Relaxed point defects in Sb2SeBr4 (P1)

Each is one defect in a periodic cell, named by the atoms that it adds and removes. Nearby atoms may have rearranged, and its site needn't be the most stable one. Unless it was free, the lattice is the bulk crystal's, which may come from another functional.

Br in place of one Se atom (Br33Sb16Se7, charge +1), relaxed in r2SCAN+rVV10:
56
Lattice="5.835 -6.9374 -8.3416 -7.5907 -6.9696 -8.275 -6.2038 9.013 -8.2331" pbc="T T T"
Sb -5.274 -3.246 -20.196
Br -6.161 -5.628 -19.301
Br -7.411 -1.979 -19.24
Se -2.648 -6.985 -18.095
Se -3.938 -2.925 -18.024
Sb -3.096 -9.87 -16.571
Sb -4.439 -5.909 -16.53
Sb -7.128 2.057 -16.48
Sb -5.773 -1.941 -16.419
Br -6.001 -7.984 -16.331
Br -8.713 0.006 -16.268
Br -1.992 0.144 -16.291
Br -7.319 -3.974 -16.052
Br -0.622 -3.915 -16.091
Br -1.453 -10.643 -14.681
Br -2.743 -6.674 -14.694
Br -12.256 1.465 -14.684
Br -5.447 1.319 -14.621
Br -4.12 -2.678 -14.538
Br -6.006 -5.866 -12.988
Br -4.705 -9.468 -12.928
Br 0.733 -5.78 -12.898
Br -0.632 -1.433 -12.86
Br -7.359 -1.514 -12.825
Br -8.614 2.167 -12.83
Br -1.969 2.222 -12.827
Sb -0.155 -8.177 -12.147
Sb -9.537 -0.194 -12.103
Sb -2.826 -0.209 -12.1
Sb -8.474 -4.3 -11.961
Sb -1.704 -4.301 -11.908
Sb -4.428 3.651 -11.874
Br -2.642 -6.644 -10.991
Br 2.839 -3.033 -10.975
Br -3.836 -2.995 -10.905
Br -5.335 1.331 -10.934
Br -6.499 5.112 -10.904
Br -5.935 -7.865 -9.94
Se 0.891 -7.976 -9.811
Se -7.102 -3.964 -9.8
Se -1.743 0.021 -9.779
Se -0.377 -3.949 -9.739
Se -3.062 4.035 -9.73
Sb 5.586 -6.721 -8.24
Sb -2.23 -2.906 -8.19
Sb -3.559 1.035 -8.214
Sb -4.868 4.996 -8.085
Br -5.121 -1.021 -7.979
Br 3.017 -5.056 -7.827
Br -3.732 -4.945 -7.698
Br -1.879 0.277 -6.357
Br -0.53 -3.581 -6.255
Br -3.272 4.192 -6.215
Br -3.802 -2.508 -4.526
Sb 0.65 -1.296 -4.126
Br -1.717 0.272 -2.74

Br in place of one Sb atom (Br33Sb15Se8, charge +2), loosely relaxed in r2SCAN+rVV10:
56
Lattice="5.835 -6.9374 -8.3416 -7.5907 -6.9696 -8.275 -6.2038 9.013 -8.2331" pbc="T T T"
Sb -7.955 -4.892 -24.776
Sb -5.307 -3.447 -20.416
Br -6.255 -5.598 -19.26
Br -7.451 -2.075 -19.09
Se -3.859 -2.971 -18.29
Se -2.644 -6.881 -18.006
Se -5.257 0.652 -17.183
Sb -5.754 -1.982 -16.956
Sb -4.427 -5.934 -16.366
Sb -3.095 -9.93 -16.331
Br -1.862 -0.017 -16.271
Br -6.051 -7.917 -16.227
Br -8.927 0.102 -16.178
Br -0.655 -3.91 -16.143
Br -7.439 -3.554 -15.927
Br -4.333 -2.273 -14.813
Br -5.424 1.203 -14.814
Br -2.764 -6.709 -14.563
Br -12.156 1.242 -14.551
Br -1.439 -10.642 -14.468
Br -4.748 -9.5 -12.857
Br 0.838 -5.307 -12.873
Br -0.639 -1.627 -12.853
Br -5.99 -5.769 -12.829
Br -1.872 2.115 -12.823
Br -8.781 2.206 -12.841
Br -7.418 -1.441 -12.726
Sb -1.364 -4.31 -12.235
Sb -2.932 -0.221 -12.167
Sb -4.342 3.715 -11.97
Sb -9.631 -0.322 -11.931
Sb -8.436 -4.285 -11.807
Br 1.028 -8.677 -11.672
Br -2.307 -6.989 -11.098
Br -5.285 1.245 -11.139
Br -4.063 -2.835 -11.04
Br -6.478 4.924 -10.967
Br 2.854 -2.907 -10.889
Se -5.789 -7.998 -9.802
Se -0.529 -3.88 -9.813
Se -1.857 -0.068 -9.773
Se -3.059 3.972 -9.767
Se -7.124 -3.952 -9.629
Sb -2.615 -2.674 -8.778
Sb -1.669 -6.672 -8.596
Sb -3.684 1.148 -8.194
Sb -4.89 5.065 -8.206
Br -3.896 -5.232 -8.108
Br -5.178 -0.926 -7.752
Br 2.914 -4.98 -7.732
Br -1.882 0.613 -6.406
Br -1.003 -3.502 -6.302
Br -3.233 4.372 -6.314
Br -2.921 -2.73 -4.779
Sb 0.674 -1.205 -3.823
Br -1.785 0.332 -2.64

Br in place of one Sb atom (Br33Sb15Se8, charge -2), relaxed in r2SCAN+rVV10:
56
Lattice="5.835 -6.9374 -8.3416 -7.5907 -6.9696 -8.275 -6.2038 9.013 -8.2331" pbc="T T T"
Sb -5.08 -3.107 -20.302
Br -6.047 -5.961 -19.184
Br -7.336 -2.262 -19.131
Se -2.606 -6.946 -18.077
Se -3.929 -3.04 -17.966
Sb -4.487 -5.937 -16.572
Sb -5.861 -2.009 -16.539
Sb -0.469 2.1 -16.536
Sb -3.075 -9.881 -16.434
Br -8.77 0.018 -16.361
Br -1.989 0.005 -16.307
Br -0.636 -3.88 -16.188
Br -5.982 -8.056 -16.141
Br -7.338 -4.084 -15.968
Br -5.399 1.312 -15.027
Br -2.76 -6.624 -14.665
Br -4.196 -2.646 -14.55
Br -12.212 1.339 -14.593
Br -1.454 -10.617 -14.539
Br -5.992 -5.772 -12.856
Br 0.701 -5.062 -12.929
Br -8.567 2.092 -12.893
Br -1.954 2.237 -12.851
Br -4.665 -9.446 -12.802
Br -7.333 -1.64 -12.777
Br -0.681 -1.458 -12.818
Br -0.198 -8.216 -12.162
Sb -1.614 -4.315 -12.102
Sb -2.921 -0.314 -11.984
Sb -9.615 -0.19 -12.026
Sb -4.297 3.651 -12.013
Sb -8.425 -4.237 -11.903
Br -5.327 1.337 -11.046
Br -6.466 5.019 -10.969
Br -2.803 -6.454 -10.944
Br 2.881 -2.936 -10.914
Br -3.959 -2.664 -10.826
Se 0.735 -8.017 -10.036
Se -5.84 -7.95 -9.788
Se -0.454 -3.89 -9.824
Se -3.042 4.019 -9.801
Se -7.11 -3.989 -9.701
Se -1.766 0.109 -9.702
Sb -1.095 -6.887 -8.542
Sb -4.896 5.075 -8.276
Sb -2.241 -2.918 -8.201
Sb -3.602 1.089 -8.129
Br -3.849 -4.916 -7.8
Br 2.946 -4.938 -7.783
Br -5.187 -0.915 -7.794
Br -0.44 -3.755 -6.443
Br -3.206 4.424 -6.366
Br -2.042 0.326 -6.192
Br -3.331 -3.146 -4.47
Sb 0.688 -1.225 -3.845
Br -1.758 0.27 -2.67

Br in place of one Sb atom (Br33Sb15Se8, charge -4), loosely relaxed in r2SCAN+rVV10:
56
Lattice="5.835 -6.9374 -8.3416 -7.5907 -6.9696 -8.275 -6.2038 9.013 -8.2331" pbc="T T T"
Sb -5.118 -3.556 -20.413
Br -7.315 -1.861 -19.315
Br -6.202 -5.633 -19.05
Se -3.9 -3.001 -18.084
Se -2.684 -6.881 -18.023
Sb -3.125 -9.812 -16.539
Sb -4.468 -5.827 -16.475
Sb -5.664 -1.91 -16.526
Br -1.895 -13.598 -16.334
Br -8.655 -0.032 -16.294
Br -7.406 -3.8 -16.159
Br -6.088 -7.853 -16.135
Br -1.923 -0.749 -16.095
Br -1.289 -10.44 -14.765
Br -5.46 1.385 -14.672
Br -2.918 -6.66 -14.5
Br -4.383 -2.83 -14.413
Br -11.508 1.342 -14.066
Br -1.843 1.975 -13.038
Br -4.286 -10.118 -12.949
Br 0.582 -5.686 -12.949
Br -7.481 -1.319 -12.937
Br -6.186 -5.602 -12.748
Br -0.586 -1.744 -12.733
Br -8.449 2.339 -12.597
Sb -0.2 -8.34 -12.154
Sb -2.881 -0.299 -12.131
Sb -4.083 3.737 -12.066
Sb -1.706 -4.338 -11.989
Sb -8.581 -4.24 -12.048
Sb -9.693 -0.235 -12.039
Br -6.422 5.013 -11.06
Br -2.642 -6.779 -10.956
Br 2.659 -2.644 -11.031
Br -5.191 0.943 -10.996
Br -3.903 -3.01 -10.866
Se 0.909 -7.923 -9.863
Se -7.238 -3.705 -9.934
Se -0.454 -4.012 -9.753
Se -1.782 -0.03 -9.825
Se -3.071 3.94 -9.763
Se -5.968 -7.84 -9.582
Sb -3.682 1.176 -8.448
Sb -5.275 5.207 -8.352
Sb -0.968 -6.941 -8.337
Sb -2.312 -2.911 -8.234
Br 2.796 -4.798 -7.967
Br -5.129 -1 -7.891
Br -6.447 2.844 -7.931
Br -3.802 -4.976 -7.71
Br -1.952 0.516 -6.489
Br -0.619 -3.566 -6.319
Br -3.449 4.518 -6.347
Br -3.773 -2.486 -4.552
Sb 0.737 -1.16 -3.537
Br -2.101 0.633 -2.855

Br in place of one Sb atom (Br33Sb15Se8, charge +1, atomic moments summing to 0.7 μB), loosely relaxed in r2SCAN+rVV10:
56
Lattice="5.835 -6.9374 -8.3416 -7.5907 -6.9696 -8.275 -6.2038 9.013 -8.2331" pbc="T T T"
Sb -7.966 -4.879 -24.778
Sb -5.432 -3.338 -20.258
Br -6.231 -5.648 -19.273
Br -7.54 -2.187 -19.136
Se -3.983 -2.905 -18.165
Se -2.632 -6.889 -18.047
Se -5.164 0.904 -17.31
Sb -5.878 -1.961 -16.694
Sb -3.099 -9.902 -16.386
Sb -4.431 -5.917 -16.44
Br -8.812 0.046 -16.252
Br -1.9 -0.002 -16.271
Br -6.035 -7.934 -16.236
Br -0.654 -3.899 -16.142
Br -7.386 -3.912 -15.954
Br -5.374 1.316 -14.873
Br -4.279 -2.412 -14.678
Br -2.767 -6.685 -14.606
Br -12.14 1.267 -14.588
Br -1.45 -10.638 -14.52
Br 0.816 -5.286 -12.901
Br -8.719 2.194 -12.853
Br -4.728 -9.475 -12.848
Br -5.978 -5.765 -12.835
Br -0.649 -1.606 -12.826
Br -7.383 -1.466 -12.788
Br -1.896 2.136 -12.848
Sb -1.393 -4.344 -12.191
Sb -2.914 -0.22 -12.127
Sb -9.559 -0.206 -12.029
Sb -4.361 3.724 -11.957
Br 0.938 -8.646 -11.753
Sb -8.489 -4.272 -11.849
Br -2.26 -6.975 -11.119
Br -5.311 1.281 -11.122
Br -4.031 -2.838 -10.993
Br -6.494 4.953 -10.954
Br 2.849 -2.922 -10.9
Se -5.801 -7.978 -9.8
Se -0.508 -3.908 -9.785
Se -1.841 -0.037 -9.757
Se -3.084 4 -9.755
Se -7.15 -3.972 -9.68
Sb -2.622 -2.798 -8.672
Sb -1.419 -6.756 -8.628
Sb -3.66 1.123 -8.204
Sb -4.904 5.073 -8.185
Br -3.874 -5.16 -8.105
Br 2.907 -4.944 -7.757
Br -5.205 -0.929 -7.809
Br -1.967 0.504 -6.343
Br -3.211 4.391 -6.325
Br -1.025 -3.57 -6.233
Br -2.959 -2.708 -4.735
Sb 0.687 -1.182 -3.838
Br -1.793 0.319 -2.65

Br in place of one Sb atom (Br33Sb15Se8, charge -1, atomic moments summing to 0.7 μB), relaxed in r2SCAN+rVV10:
56
Lattice="5.835 -6.9374 -8.3416 -7.5907 -6.9696 -8.275 -6.2038 9.013 -8.2331" pbc="T T T"
Sb -5.499 -3.145 -20.397
Br -7.446 -1.733 -19.206
Br -6.159 -6.085 -19.118
Se -4.092 -2.922 -18.2
Se -2.692 -6.99 -18.055
Se -5.077 1.092 -17.036
Sb -3.185 -9.951 -16.608
Sb -5.881 -1.917 -16.65
Sb -4.513 -5.982 -16.482
Br -1.864 0.087 -16.31
Br -0.715 -3.822 -16.235
Br -7.425 -3.926 -16.097
Br -8.767 0.094 -16.118
Br -6.03 -8.039 -16.049
Br -1.541 -10.628 -14.708
Br -4.228 -2.479 -14.703
Br -2.782 -6.717 -14.644
Br -12.159 1.317 -14.61
Br -5.771 1.573 -14.343
Br 0.687 -5.372 -13.018
Br -4.595 -9.628 -12.865
Br -0.785 -1.627 -12.853
Br -5.845 -5.646 -12.836
Br -7.352 -1.592 -12.793
Br -1.932 2.35 -12.801
Br -8.88 2.224 -12.749
Sb -1.54 -4.577 -12.112
Sb -8.247 -4.165 -12.08
Sb -2.972 -0.351 -12.025
Sb -9.775 -0.195 -11.976
Sb -4.228 3.677 -12.003
Br 1.321 -8.23 -11.091
Br 2.884 -3.014 -11.056
Br -6.502 5.208 -11.053
Br -2.151 -7.004 -11.002
Br -4.015 -2.674 -11.023
Br -5.281 1.306 -10.903
Se -0.435 -3.959 -9.85
Se -5.671 -7.97 -9.844
Se -7.097 -3.902 -9.788
Se -1.816 0.037 -9.731
Se -3.046 4.03 -9.746
Sb -2.349 -2.896 -8.424
Sb -7.522 -6.9 -8.326
Sb -1.229 -6.736 -8.272
Br -3.895 -5.056 -8.289
Sb -4.914 5.106 -8.267
Sb -3.688 1.085 -8.215
Br 2.892 -5.086 -7.969
Br -5.23 -0.958 -7.885
Br -0.673 -3.631 -6.49
Br -2.082 0.319 -6.268
Br -3.308 4.401 -6.318
Br -3.967 -3.315 -5.085
Sb 0.772 -1.245 -3.86
Br -1.484 0.243 -2.753

Br in place of one Sb atom (Br33Sb15Se8, charge -3, atomic moments summing to 0.5 μB), loosely relaxed in r2SCAN+rVV10:
56
Lattice="5.835 -6.9374 -8.3416 -7.5907 -6.9696 -8.275 -6.2038 9.013 -8.2331" pbc="T T T"
Sb -5.164 -3.499 -20.357
Br -7.344 -1.906 -19.317
Br -6.206 -5.627 -19.063
Se -3.917 -2.973 -18.059
Se -2.687 -6.884 -18.034
Sb -3.098 -9.83 -16.528
Sb -4.479 -5.848 -16.481
Sb -5.719 -1.92 -16.5
Br -8.688 -0.032 -16.31
Br -6.079 -7.899 -16.171
Br -0.653 -4.116 -16.247
Br -7.436 -3.828 -16.151
Br -1.891 -0.725 -15.987
Br -1.307 -10.552 -14.763
Br -5.477 1.397 -14.671
Br -2.903 -6.671 -14.531
Br -4.42 -2.835 -14.402
Br -11.554 1.336 -14.099
Br 0.599 -5.718 -12.979
Br -7.497 -1.295 -12.955
Br -1.81 2.072 -13.012
Br -4.385 -9.93 -12.846
Br -6.212 -5.643 -12.804
Br -0.53 -1.688 -12.672
Br -8.473 2.316 -12.598
Sb -0.206 -8.309 -12.158
Sb -2.84 -0.236 -12.155
Sb -9.684 -0.162 -12.054
Sb -1.677 -4.293 -11.982
Sb -8.633 -4.164 -12.049
Sb -4.103 3.813 -12.019
Br -2.639 -6.743 -10.984
Br 2.676 -2.718 -10.998
Br -5.169 0.997 -11.021
Br -6.441 5.03 -11.008
Br -3.867 -2.986 -10.88
Se -7.218 -3.666 -9.971
Se 0.89 -7.934 -9.86
Se -1.77 0 -9.834
Se -0.427 -4.019 -9.738
Se -3.079 3.958 -9.721
Se -5.918 -7.817 -9.605
Sb -3.672 1.14 -8.435
Sb -0.983 -6.939 -8.335
Br -7.596 -6.746 -8.322
Sb -2.281 -2.913 -8.224
Sb -5.266 5.111 -8.234
Br 2.999 -4.952 -7.894
Br -5.148 -1.023 -7.937
Br -3.794 -4.959 -7.711
Br -1.951 0.447 -6.496
Br -0.602 -3.618 -6.31
Br -3.461 4.388 -6.287
Br -3.793 -2.5 -4.553
Sb 0.607 -1.098 -3.625
Br -2.097 0.624 -2.899

Se in place of one Br atom (Br31Sb16Se9, charge -1), loosely relaxed in r2SCAN+rVV10:
56
Lattice="5.835 -6.9374 -8.3416 -7.5907 -6.9696 -8.275 -6.2038 9.013 -8.2331" pbc="T T T"
Sb -5.222 -3.044 -20.256
Br -6.099 -5.712 -19.21
Br -7.434 -1.867 -19.227
Se -2.665 -6.914 -18.091
Se -3.978 -2.89 -18.001
Sb -4.516 -5.885 -16.576
Sb -3.132 -9.902 -16.494
Sb -5.792 -1.851 -16.403
Br -1.964 0.054 -16.328
Br -6.03 -7.982 -16.231
Br -8.687 0.038 -16.197
Br -0.639 -3.922 -16.107
Br -7.362 -3.893 -16.048
Br -2.785 -6.645 -14.698
Br -5.413 1.308 -14.679
Br -1.482 -10.66 -14.621
Br -4.14 -2.667 -14.553
Br -12.164 1.356 -14.618
Br -4.682 -9.481 -12.863
Br -5.954 -5.774 -12.882
Br 0.747 -5.731 -12.908
Br -0.619 -1.41 -12.89
Br -7.369 -1.484 -12.773
Br -1.947 2.202 -12.847
Br -8.636 2.266 -12.824
Sb -0.373 -8.048 -12.076
Sb -2.808 -0.252 -12.132
Sb -9.608 -0.101 -12.066
Sb -1.759 -4.501 -11.932
Sb -8.422 -4.232 -11.937
Sb -4.422 3.621 -11.948
Br 2.85 -2.953 -11.008
Br -5.347 1.312 -10.972
Se -2.49 -6.834 -10.919
Br -3.848 -3.038 -10.945
Br -6.525 5.005 -10.943
Se 0.927 -7.979 -9.854
Se -5.782 -7.964 -9.815
Se -0.379 -3.931 -9.809
Se -1.756 0.001 -9.788
Se -3.082 4.004 -9.779
Se -7.114 -3.933 -9.747
Sb -0.951 -6.884 -8.415
Sb 5.806 -6.904 -8.338
Sb -2.211 -2.979 -8.212
Sb -3.588 1.023 -8.244
Sb -4.912 5.027 -8.196
Br -5.146 -1.033 -7.962
Br -3.752 -5.038 -7.842
Br 2.928 -4.978 -7.84
Br -1.925 0.281 -6.367
Br -0.529 -3.708 -6.343
Br -3.283 4.303 -6.283
Br -3.726 -2.8 -4.522
Sb 0.728 -1.211 -3.865
Br -1.731 0.32 -2.738

Se in place of one Sb atom (Br32Sb15Se9, charge +1), relaxed in r2SCAN+rVV10:
56
Lattice="5.835 -6.9374 -8.3416 -7.5907 -6.9696 -8.275 -6.2038 9.013 -8.2331" pbc="T T T"
Sb -7.962 -4.886 -24.755
Sb -5.208 -3.308 -20.216
Br -7.401 -2.046 -19.398
Br -6.107 -5.688 -19.302
Se -2.601 -7.161 -18.017
Se -3.922 -2.928 -18.026
Se -3.238 -10.003 -16.987
Sb -4.439 -5.952 -16.55
Sb -5.779 -1.932 -16.455
Br -1.945 0.066 -16.277
Br -5.902 -8.06 -16.187
Br -8.661 0.032 -16.187
Br -7.285 -4 -16.076
Br -0.584 -3.914 -16.089
Br -1.834 -10.068 -15.023
Br -5.335 1.503 -14.69
Br -2.813 -6.429 -14.593
Br -4.129 -2.577 -14.555
Br -12.158 1.324 -14.546
Br 0.714 -5.757 -12.909
Br -1.947 2.223 -12.869
Br -4.685 -9.441 -12.793
Br -6.046 -5.735 -12.779
Br -7.306 -1.606 -12.836
Br -0.658 -1.473 -12.836
Br -8.506 2.078 -12.718
Sb -0.173 -8.141 -12.159
Sb -8.512 -4.472 -12.171
Sb -9.468 -0.293 -12.075
Sb -2.833 -0.186 -12.066
Sb -1.774 -4.27 -11.898
Sb -4.357 3.686 -11.887
Br 2.805 -3.06 -11.062
Br -2.657 -6.648 -10.979
Br -3.916 -2.984 -10.905
Br -5.278 1.338 -10.924
Br -6.497 5.043 -10.888
Se -7.25 -3.938 -9.902
Se 0.88 -7.963 -9.83
Se -1.715 0.02 -9.766
Se -5.779 -7.963 -9.743
Se -0.443 -3.927 -9.726
Se -3.025 4.051 -9.725
Sb -0.929 -6.897 -8.275
Sb -3.516 1.09 -8.213
Sb -2.277 -2.944 -8.117
Sb -4.857 5.031 -8.117
Br -5.109 -0.932 -7.957
Br 2.928 -4.906 -7.935
Br -3.836 -4.976 -7.716
Br -1.837 0.274 -6.357
Br -0.626 -3.699 -6.245
Br -3.215 4.272 -6.232
Br -3.837 -2.506 -4.551
Sb 0.692 -1.299 -3.763
Br -1.797 0.267 -2.72

Sb in place of one Br atom (Br31Sb17Se8, charge +2), loosely relaxed in r2SCAN+rVV10:
56
Lattice="5.835 -6.9374 -8.3416 -7.5907 -6.9696 -8.275 -6.2038 9.013 -8.2331" pbc="T T T"
Sb -5.195 -3.381 -20.276
Br -6.125 -5.692 -19.319
Br -7.325 -2.081 -19.225
Se -3.822 -2.991 -18.154
Se -2.617 -7.077 -18.097
Sb -4.409 -5.947 -16.563
Sb -5.684 -2.015 -16.57
Sb -3.215 -10.003 -16.481
Br -1.776 0.031 -16.317
Br -6.016 -7.958 -16.236
Br -7.236 -4.024 -16.107
Br -8.538 -0.14 -16.108
Sb -6.923 1.861 -16.131
Br -1.434 -10.663 -14.673
Br -2.739 -6.651 -14.669
Br -3.976 -2.67 -14.675
Br -12.045 1.227 -14.633
Br -5.17 0.982 -14.47
Br -4.465 -9.438 -12.884
Br -5.907 -5.647 -12.915
Br -0.552 -1.499 -12.86
Br -8.591 2.049 -12.856
Br 0.3 -5.787 -12.816
Br -7.389 -1.671 -12.814
Br -1.653 2.235 -12.745
Sb -2.389 -4.186 -12.191
Sb -2.659 -0.132 -12.204
Sb -9.544 -0.345 -12.065
Sb -0.319 -8.217 -11.951
Sb -8.581 -4.384 -11.93
Sb -4.228 3.734 -11.919
Br -6.379 5.088 -11.084
Br -4.184 -2.597 -11.049
Br -5.151 1.374 -10.953
Br 2.712 -3.136 -10.949
Sb -2.956 -6.133 -10.087
Se -0.961 -4.116 -9.97
Se -5.588 -7.901 -9.875
Se -7.228 -3.999 -9.784
Se 0.959 -7.921 -9.735
Se -1.687 0.005 -9.726
Se -2.938 4.082 -9.731
Sb -2.396 -2.448 -8.405
Sb -3.618 1.213 -8.256
Sb -7.486 -6.917 -8.239
Br -4.17 -4.934 -8.163
Sb -4.791 5.054 -8.129
Br -5.231 -0.819 -8.039
Br -6.374 3.042 -7.847
Br 2.951 -5.139 -7.719
Br -0.81 -3.355 -6.537
Br -2.085 0.303 -6.317
Br -3.231 4.199 -6.248
Br -4.091 -2.401 -4.596
Sb 0.917 -1.143 -3.968
Br -1.623 0.101 -2.724

Sb in place of one Br atom (Br31Sb17Se8, charge +4), relaxed in r2SCAN+rVV10:
56
Lattice="5.835 -6.9374 -8.3416 -7.5907 -6.9696 -8.275 -6.2038 9.013 -8.2331" pbc="T T T"
Br -6.361 -5.691 -22.801
Sb -4.959 -3.215 -20.605
Br -6.219 -5.722 -19.33
Br -7.446 -1.877 -19.259
Se -4.037 -2.969 -18.159
Se -2.73 -6.84 -18.144
Se -11.924 0.865 -17.861
Sb -4.799 -5.626 -17.117
Sb -6.125 -1.702 -16.992
Sb -3.085 -9.972 -16.427
Sb -7.01 2.106 -16.449
Sb -0.412 2.068 -16.41
Br -6.018 -7.714 -16.25
Br -7.191 -4.055 -16.184
Br -1.961 0.032 -16.225
Br -8.605 0.054 -16.216
Br -1.224 -4.312 -16.002
Sb -3.215 -4.892 -14.582
Br -5.4 1.249 -14.62
Br -1.49 -10.735 -14.521
Br -4.192 -2.566 -14.483
Br -4.631 -9.502 -12.892
Br -8.621 2.316 -12.861
Br 0.809 -5.738 -12.839
Br -7.306 -1.555 -12.789
Br -0.725 -1.552 -12.772
Br -1.988 2.135 -12.81
Br -5.875 -5.894 -12.656
Sb -0.159 -8.111 -12.172
Sb -9.537 -0.455 -12.114
Sb -4.345 3.595 -12.015
Sb -8.366 -4.423 -11.866
Sb -2.945 -0.232 -11.937
Sb -1.588 -4.16 -11.816
Br -2.456 -6.766 -11.13
Br 2.882 -2.933 -11.105
Br -6.526 4.983 -10.952
Br -3.818 -3.098 -10.875
Br -5.332 1.342 -10.933
Se 0.968 -8.05 -9.838
Se -3.03 4.046 -9.843
Se -7.079 -3.981 -9.68
Se -1.803 0.004 -9.662
Se -0.308 -3.906 -9.634
Sb -4.8 5.281 -8.454
Sb -2.214 -2.973 -8.051
Sb -3.603 1.001 -8.068
Br 2.952 -5.022 -7.854
Br -5.162 -1.052 -7.865
Br -3.7 -5.085 -7.79
Br -3.207 4.595 -6.471
Br -0.461 -3.707 -6.276
Br -1.92 0.273 -6.251
Br -3.642 -2.75 -4.496
Sb 0.767 -1.411 -3.773
Br -1.672 0.229 -2.618

Sb in place of one Br atom (Br31Sb17Se8, charge -2), loosely relaxed in r2SCAN+rVV10:
56
Lattice="5.835 -6.9374 -8.3416 -7.5907 -6.9696 -8.275 -6.2038 9.013 -8.2331" pbc="T T T"
Sb -5.121 -2.985 -20.215
Br -7.375 -1.787 -19.292
Br -6.079 -5.771 -19.16
Se -2.681 -6.9 -18.032
Se -3.955 -2.857 -17.927
Sb -4.556 -5.804 -16.573
Sb -0.471 2.092 -16.551
Sb -3.206 -9.911 -16.507
Sb -5.728 -1.662 -16.274
Br -1.956 -0.012 -16.307
Br -6.05 -7.929 -16.189
Br -0.628 -3.9 -16.118
Br -8.651 -0.028 -16.101
Br -7.333 -3.784 -16.007
Br -2.821 -6.617 -14.656
Br -1.546 -10.623 -14.621
Br -5.147 0.87 -14.587
Br -12.184 1.412 -14.612
Br -4.094 -2.748 -14.51
Br -4.773 -9.54 -12.891
Br -6.01 -5.778 -12.85
Br 0.75 -5.592 -12.886
Br -0.605 -1.28 -12.89
Br -8.556 2.191 -12.829
Br -1.932 2.243 -12.798
Br -7.353 -1.572 -12.683
Sb -0.318 -8.027 -12.131
Sb -2.865 -0.272 -12.143
Sb -1.771 -4.466 -12.018
Sb -9.603 -0.1 -12.02
Sb -4.387 3.569 -11.966
Sb -8.431 -4.231 -11.938
Br 2.821 -2.961 -10.977
Sb -2.719 -6.934 -10.936
Br -3.862 -2.932 -10.929
Br -5.324 1.288 -10.909
Br -6.522 5.012 -10.945
Se -5.842 -7.965 -9.79
Se 0.895 -7.925 -9.84
Se -0.418 -3.978 -9.818
Se -1.77 0.027 -9.787
Se -3.064 4.016 -9.795
Se -7.161 -3.97 -9.712
Sb -1.101 -6.814 -8.548
Sb -2.197 -2.933 -8.233
Sb -3.569 1.042 -8.22
Sb -4.894 5.043 -8.204
Br -5.135 -1.008 -7.904
Br -3.777 -4.985 -7.839
Br 2.874 -5.015 -7.827
Br -0.479 -3.64 -6.375
Br -1.921 0.285 -6.331
Br -3.281 4.315 -6.274
Br -3.469 -2.941 -4.522
Sb 0.636 -1.255 -3.831
Br -1.762 0.274 -2.719

Sb in place of one Br atom (Br31Sb17Se8, charge +1, atomic moments summing to 0.5 μB), loosely relaxed in r2SCAN+rVV10:
56
Lattice="5.835 -6.9374 -8.3416 -7.5907 -6.9696 -8.275 -6.2038 9.013 -8.2331" pbc="T T T"
Sb -5.258 -3.228 -20.268
Br -6.1 -5.636 -19.279
Br -7.369 -2.032 -19.174
Se -2.62 -7.005 -18.11
Se -3.867 -2.927 -18.137
Sb -4.44 -5.913 -16.598
Sb -3.205 -9.951 -16.485
Sb -5.675 -1.994 -16.49
Br -6.04 -7.934 -16.26
Br -1.865 0.068 -16.291
Br -0.591 -3.905 -16.15
Br -8.577 -0.173 -16.099
Sb -7.002 1.868 -16.144
Br -7.229 -4.005 -16.041
Br -2.746 -6.663 -14.7
Br -3.952 -2.712 -14.667
Br -1.515 -10.604 -14.606
Br -12.054 1.364 -14.643
Br -5.226 0.993 -14.5
Br 0.494 -5.841 -12.977
Br 1.743 -9.397 -12.883
Br -5.942 -5.704 -12.862
Br -8.566 2.121 -12.894
Br -4.536 -9.386 -12.826
Br -7.368 -1.607 -12.78
Br -0.505 -1.382 -12.846
Br -1.79 2.324 -12.817
Sb -2.114 -4.308 -12.396
Sb -2.673 -0.124 -12.172
Sb -9.536 -0.237 -12.089
Sb -0.395 -8.101 -11.908
Sb -8.52 -4.322 -11.901
Sb -4.279 3.72 -11.906
Br -3.977 -2.763 -11.135
Br 2.743 -3.061 -10.963
Br -5.237 1.396 -10.961
Br -6.428 5.099 -11.004
Sb -2.752 -6.287 -10.414
Se -0.864 -4.351 -10.039
Se -5.709 -7.934 -9.832
Se -1.68 0.027 -9.784
Se 0.927 -7.918 -9.712
Se -7.18 -3.958 -9.74
Se -2.994 4.068 -9.708
Sb -2.418 -2.823 -8.381
Sb -3.545 1.092 -8.278
Sb -7.557 -6.896 -8.245
Br -5.108 -1 -8.067
Sb -4.855 5.048 -8.122
Br -4.037 -4.849 -7.909
Br 2.9 -5.063 -7.791
Br -0.783 -3.579 -6.479
Br -1.955 0.284 -6.367
Br -3.266 4.236 -6.226
Sb 0.802 -1.18 -3.901
Br -1.699 0.196 -2.712
